Relaxed point defects in TiW3 (Immm)

Each is one defect in a periodic cell, named by the atoms that it adds and removes. Nearby atoms may have rearranged, and its site needn't be the most stable one. Unless it was free, the lattice is the bulk crystal's, which may come from another functional.

Cu in place of one Ti atom (CuTi11W36), relaxed in r2SCAN:
48
Lattice="3.159 8.896 0 9.477 0 0 0 4.448 -9.0162" pbc="T T T"
W 1.567 6.649 -9.015
W 3.156 6.671 -6.819
W 6.319 6.663 -6.821
W 9.476 6.656 -6.826
W 3.16 11.131 -6.822
W 6.315 11.13 -6.82
W 9.481 11.124 -6.822
W 7.909 4.442 -6.729
W 1.569 4.45 -6.728
W 4.737 4.451 -6.7
W 4.741 8.905 -6.715
W 7.896 8.888 -6.712
W 11.056 8.894 -6.726
Ti 1.576 2.232 -4.507
Ti 4.739 2.224 -4.508
W 6.313 4.447 -4.493
W 9.479 4.443 -4.51
W 3.16 4.454 -4.49
Ti 1.58 6.672 -4.508
Ti 4.737 6.69 -4.499
Ti 7.899 6.654 -4.517
W 3.157 8.901 -4.506
W 6.323 8.897 -4.523
W 9.476 8.89 -4.526
Ti 11.06 11.112 -4.51
W 1.58 4.45 -2.29
W 7.895 4.439 -2.301
W 4.74 4.456 -2.305
W 4.727 8.902 -2.287
W 7.899 8.893 -2.316
W 11.067 8.894 -2.288
W 3.155 2.22 -2.195
W 6.321 2.214 -2.196
W 9.476 2.213 -2.194
W 3.16 6.688 -2.191
W 6.317 6.681 -2.196
W 9.48 6.673 -2.197
Cu 0 0 0
Ti 3.148 0.001 0
Ti 6.329 -0.001 0
W 4.737 2.229 -0.001
W 7.905 2.198 0
Ti 6.318 4.448 0
Ti 9.465 4.423 0
Ti 3.171 4.473 0
W 4.731 6.698 0
W 7.899 6.667 0.001
W 11.069 6.695 -0.001

Cu in place of one W atom (CuTi12W35), relaxed in r2SCAN:
48
Lattice="3.159 8.896 0 9.477 0 0 0 4.448 -9.0162" pbc="T T T"
Ti 3.164 4.464 -9.015
W 3.154 6.67 -6.819
W 6.318 6.673 -6.811
W 9.482 6.672 -6.821
W 3.16 11.119 -6.826
W 6.318 11.122 -6.821
W 9.476 11.118 -6.825
W 1.58 4.453 -6.719
W 4.734 4.456 -6.71
W 7.902 4.453 -6.713
W 4.734 8.893 -6.711
W 7.902 8.888 -6.711
W 11.057 8.887 -6.722
Ti 1.579 2.226 -4.506
W 3.158 4.449 -4.505
W 6.318 4.448 -4.508
W 9.478 4.447 -4.511
Ti 1.58 6.67 -4.51
Ti 4.742 6.675 -4.493
Ti 7.893 6.672 -4.493
W 3.159 8.896 -4.508
W 6.316 8.905 -4.501
W 9.479 8.887 -4.515
Ti 7.902 11.12 -4.523
Ti 11.053 11.117 -4.523
W 1.579 4.443 -2.298
W 4.734 4.443 -2.303
W 7.902 4.44 -2.307
W 4.738 8.905 -2.295
W 7.893 8.904 -2.306
W 11.061 8.899 -2.305
W 3.154 2.224 -2.195
W 6.318 2.223 -2.205
W 9.482 2.226 -2.197
W 3.158 6.673 -2.19
W 6.319 6.674 -2.192
W 9.477 6.67 -2.195
Ti 6.318 0.013 0
Ti 9.471 0.016 0
Cu 1.58 2.224 0
W 4.718 2.224 0.001
W 7.918 2.224 -0.001
Ti 3.165 4.432 0
Ti 6.318 4.435 0
Ti 9.472 4.432 -0.001
W 4.74 6.684 0.001
W 7.898 6.672 0
W 11.055 6.66 -0.001
